Relaxed structures: SrTl3

Films of SrTl3 with (111) faces were cut to different thicknesses. Each has the bulk's composition, and bare surfaces. The in-plane lattice was held at the bulk's, and all atoms relaxed.

SrTl3 (Pm-3m), relaxed in r2SCAN:
{"group": "Pm-3m", "cell": {"a": 4.944}, "sites": [["Sr", "1a", 0, 0, 0], ["Tl", "3c", 0, 0.5, 0.5]]}

SrTl3 (Pm-3m), relaxed in PBEsol:
{"group": "Pm-3m", "cell": {"a": 4.874}, "sites": [["Sr", "1a", 0, 0, 0], ["Tl", "3c", 0, 0.5, 0.5]]}

SrTl3 (Pm-3m), relaxed in r2SCAN+SOC:
{"group": "Pm-3m", "cell": {"a": 4.936}, "sites": [["Sr", "1a", 0, 0, 0], ["Tl", "3c", 0, 0.5, 0.5]]}

The (111) surface of SrTl3 (Pm-3m), 8.4 Å film, relaxed in r2SCAN:
12
Lattice="6.9914 0 0 -3.4957 6.0548 0 0 0 18.6306" pbc="T T F"
Sr 3.496 2.018 6.423
Tl 0 1.924 6.495
Tl -1.829 5.093 6.495
Tl 1.829 5.093 6.495
Tl 1.748 1.009 9.315
Tl 5.244 1.009 9.315
Sr 0 4.037 9.315
Tl 3.496 4.037 9.315
Tl 3.496 0.094 12.136
Tl 1.829 2.98 12.136
Tl 5.162 2.98 12.136
Sr 0 0 12.207

The (111) surface of SrTl3 (Pm-3m), 8.4 Å film, relaxed in PBEsol:
12
Lattice="6.8927 0 0 -3.4463 5.9693 0 0 0 18.6306" pbc="T T F"
Sr 3.446 1.99 6.425
Tl 0 1.909 6.527
Tl -1.793 5.015 6.527
Tl 1.793 5.015 6.527
Tl 1.723 0.995 9.315
Tl 5.17 0.995 9.315
Sr 0 3.98 9.315
Tl 3.446 3.98 9.315
Tl 3.446 0.081 12.104
Tl 1.793 2.944 12.104
Tl 5.1 2.944 12.104
Sr 0 0 12.205

The (111) surface of SrTl3 (Pm-3m), 8.4 Å film, relaxed in r2SCAN+SOC:
12
Lattice="6.9804 0 0 -3.4902 6.0452 0 0 0 18.6306" pbc="T T F"
Tl 0 1.907 6.533
Sr 3.49 2.015 6.46
Tl -1.839 5.092 6.533
Tl 1.839 5.092 6.533
Tl 1.745 1.008 9.315
Tl 5.235 1.008 9.315
Sr 0 4.03 9.315
Tl 3.49 4.03 9.315
Tl 3.49 0.108 12.098
Tl 1.839 2.969 12.098
Tl 5.142 2.969 12.098
Sr 0 0 12.171

The (111) surface of SrTl3 (Pm-3m), 11.3 Å film, relaxed in r2SCAN (doubtful: the cells may differ in a second way, such as a distortion that only some of them made, so their differences needn't come from the stated change):
16
Lattice="6.9914 0 0 -3.4957 6.0548 0 0 0 21.4459" pbc="T T F"
Sr 3.496 2.018 6.342
Tl 0 1.943 6.477
Tl -1.813 5.083 6.477
Tl 1.813 5.083 6.477
Tl 1.78 1.028 9.252
Tl 5.211 1.028 9.252
Tl 3.496 3.999 9.252
Sr 0 4.037 9.382
Sr 0 0 12.064
Tl 3.496 0.038 12.194
Tl 1.78 3.009 12.194
Tl 5.211 3.009 12.194
Tl 0 2.094 14.968
Tl -1.683 5.008 14.968
Tl 1.683 5.008 14.968
Sr 3.496 2.018 15.103

The (111) surface of SrTl3 (Pm-3m), 11.3 Å film, relaxed in PBEsol (doubtful: the cells may differ in a second way, such as a distortion that only some of them made, so their differences needn't come from the stated change):
16
Lattice="6.8927 0 0 -3.4463 5.9693 0 0 0 21.4459" pbc="T T F"
Sr 3.446 1.99 6.351
Tl 0 1.936 6.555
Tl -1.77 5.001 6.555
Tl 1.77 5.001 6.555
Tl 1.768 1.021 9.266
Tl 5.124 1.021 9.266
Tl 3.446 3.927 9.266
Sr 0 3.98 9.428
Sr 0 0 12.017
Tl 3.446 0.052 12.18
Tl 1.768 2.959 12.18
Tl 5.124 2.959 12.18
Tl 0 2.044 14.891
Tl -1.676 4.947 14.891
Tl 1.676 4.947 14.891
Sr 3.446 1.99 15.095

The (111) surface of SrTl3 (Pm-3m), 11.3 Å film, relaxed in r2SCAN+SOC (doubtful: the cells may differ in a second way, such as a distortion that only some of them made, so their differences needn't come from the stated change):
16
Lattice="6.9804 0 0 -3.4902 6.0452 0 0 0 21.4459" pbc="T T F"
Tl 0 1.909 6.493
Sr 3.49 2.015 6.455
Tl -1.837 5.09 6.493
Tl 1.837 5.09 6.493
Tl 1.742 1.006 9.297
Tl 5.238 1.006 9.297
Sr 0 4.03 9.3
Tl 3.49 4.033 9.297
Sr 0 0 12.146
Tl -1.742 3.024 12.149
Tl 1.742 3.024 12.149
Tl 0 6.042 12.149
Sr 3.49 2.015 14.991
Tl 0 2.121 14.953
Tl -1.654 4.985 14.953
Tl 1.654 4.985 14.953

The (111) surface of SrTl3 (Pm-3m), 14.1 Å film, relaxed in r2SCAN:
20
Lattice="6.9914 0 0 -3.4957 6.0548 0 0 0 24.2612" pbc="T T F"
Sr 3.496 2.018 6.381
Tl 0 1.922 6.475
Tl -1.831 5.094 6.475
Tl 1.831 5.094 6.475
Tl 1.754 1.012 9.278
Tl 5.238 1.012 9.278
Sr 0 4.037 9.287
Tl 3.496 4.03 9.278
Sr 0 0 12.131
Tl 3.496 0 12.131
Tl -1.748 3.027 12.131
Tl 1.748 3.027 12.131
Tl 0 2.025 14.984
Sr 3.496 2.018 14.974
Tl -1.742 5.042 14.984
Tl 1.742 5.042 14.984
Tl 1.665 0.961 17.787
Tl 5.327 0.961 17.787
Tl 3.496 4.132 17.787
Sr 0 4.037 17.88

The (111) surface of SrTl3 (Pm-3m), 14.1 Å film, relaxed in PBEsol:
20
Lattice="6.8927 0 0 -3.4463 5.9693 0 0 0 24.2612" pbc="T T F"
Sr 3.446 1.99 6.423
Tl 0 1.908 6.564
Tl -1.794 5.015 6.564
Tl 1.794 5.015 6.564
Tl 1.739 1.004 9.322
Tl 5.153 1.004 9.322
Sr 0 3.98 9.334
Tl 3.446 3.961 9.322
Sr 0 0 12.131
Tl 3.446 0 12.131
Tl -1.723 2.985 12.131
Tl 1.723 2.985 12.131
Tl 0 2.009 14.939
Sr 3.446 1.99 14.928
Tl -1.707 4.965 14.939
Tl 1.707 4.965 14.939
Tl 1.653 0.954 17.698
Tl 5.24 0.954 17.698
Tl 3.446 4.061 17.698
Sr 0 3.98 17.838

The (111) surface of SrTl3 (Pm-3m), 14.1 Å film, relaxed in r2SCAN+SOC:
20
Lattice="6.9804 0 0 -3.4902 6.0452 0 0 0 24.2612" pbc="T T F"
Sr 3.49 2.015 6.447
Tl 0 1.913 6.497
Tl -1.834 5.089 6.497
Tl 1.834 5.089 6.497
Tl 1.742 1.006 9.29
Tl 5.238 1.006 9.29
Sr 0 4.03 9.291
Tl 3.49 4.034 9.29
Sr 0 0 12.131
Tl 3.49 0 12.131
Tl -1.745 3.023 12.131
Tl 1.745 3.023 12.131
Tl 0 2.012 14.972
Sr 3.49 2.015 14.97
Tl -1.748 5.039 14.972
Tl 1.748 5.039 14.972
Tl 1.656 0.956 17.764
Tl 5.324 0.956 17.764
Sr 0 4.03 17.814
Tl 3.49 4.133 17.764

The (111) surface of SrTl3 (Pm-3m), 16.9 Å film, relaxed in r2SCAN (doubtful: the cells may differ in a second way, such as a distortion that only some of them made, so their differences needn't come from the stated change):
24
Lattice="6.9914 0 0 -3.4957 6.0548 0 0 0 27.0765" pbc="T T F"
Sr 3.496 2.018 6.264
Tl 0 1.982 6.519
Tl -1.779 5.064 6.519
Tl 1.779 5.064 6.519
Tl 1.807 1.044 9.198
Tl 5.184 1.044 9.198
Tl 3.496 3.968 9.198
Sr 0 4.037 9.483
Sr 0 0 11.949
Tl 3.496 0.078 12.207
Tl 1.815 2.988 12.207
Tl 5.176 2.988 12.207
Tl 0 1.94 14.869
Tl -1.815 5.085 14.869
Tl 1.815 5.085 14.869
Sr 3.496 2.018 15.128
Sr 0 4.037 17.593
Tl 1.688 0.975 17.879
Tl 5.303 0.975 17.879
Tl 3.496 4.105 17.879
Tl 3.496 0.036 20.558
Tl 1.779 3.009 20.558
Tl 5.212 3.009 20.558
Sr 0 0 20.812

The (111) surface of SrTl3 (Pm-3m), 16.9 Å film, relaxed in PBEsol (doubtful: the cells may differ in a second way, such as a distortion that only some of them made, so their differences needn't come from the stated change):
24
Lattice="6.8927 0 0 -3.4463 5.9693 0 0 0 27.0765" pbc="T T F"
Sr 3.446 1.99 6.351
Tl 0 1.955 6.613
Tl -1.753 4.992 6.613
Tl 1.753 4.992 6.613
Tl 1.775 1.025 9.269
Tl 5.118 1.025 9.269
Tl 3.446 3.92 9.269
Sr 0 3.98 9.512
Sr 0 0 11.991
Tl 3.446 0.064 12.215
Tl 1.778 2.953 12.215
Tl 5.114 2.953 12.215
Tl 0 1.926 14.862
Tl -1.778 5.006 14.862
Tl 1.778 5.006 14.862
Sr 3.446 1.99 15.086
Sr 0 3.98 17.565
Tl 1.672 0.965 17.808
Tl 5.221 0.965 17.808
Tl 3.446 4.039 17.808
Tl 3.446 0.034 20.463
Tl 1.753 2.967 20.463
Tl 5.14 2.967 20.463
Sr 0 0 20.726

The (111) surface of SrTl3 (Pm-3m), 16.9 Å film, relaxed in r2SCAN+SOC (doubtful: the cells may differ in a second way, such as a distortion that only some of them made, so their differences needn't come from the stated change):
24
Lattice="6.9804 0 0 -3.4902 6.0452 0 0 0 27.0765" pbc="T T F"
Sr 3.49 2.015 6.402
Tl 0 1.924 6.506
Tl -1.824 5.083 6.506
Tl 1.824 5.083 6.506
Tl 1.771 1.022 9.269
Tl 5.21 1.022 9.269
Sr 0 4.03 9.346
Tl 3.49 4.001 9.269
Sr 0 0 12.076
Tl 3.49 0.03 12.14
Tl 1.771 3.007 12.14
Tl 5.209 3.007 12.14
Tl 0 1.985 14.936
Tl -1.771 5.053 14.936
Tl 1.771 5.053 14.936
Sr 3.49 2.015 15
Sr 0 4.03 17.731
Tl 1.72 0.993 17.808
Tl 5.261 0.993 17.808
Tl 3.49 4.06 17.808
Tl 3.49 0.091 20.57
Tl 1.824 2.977 20.57
Tl 5.156 2.977 20.57
Sr 0 0 20.674
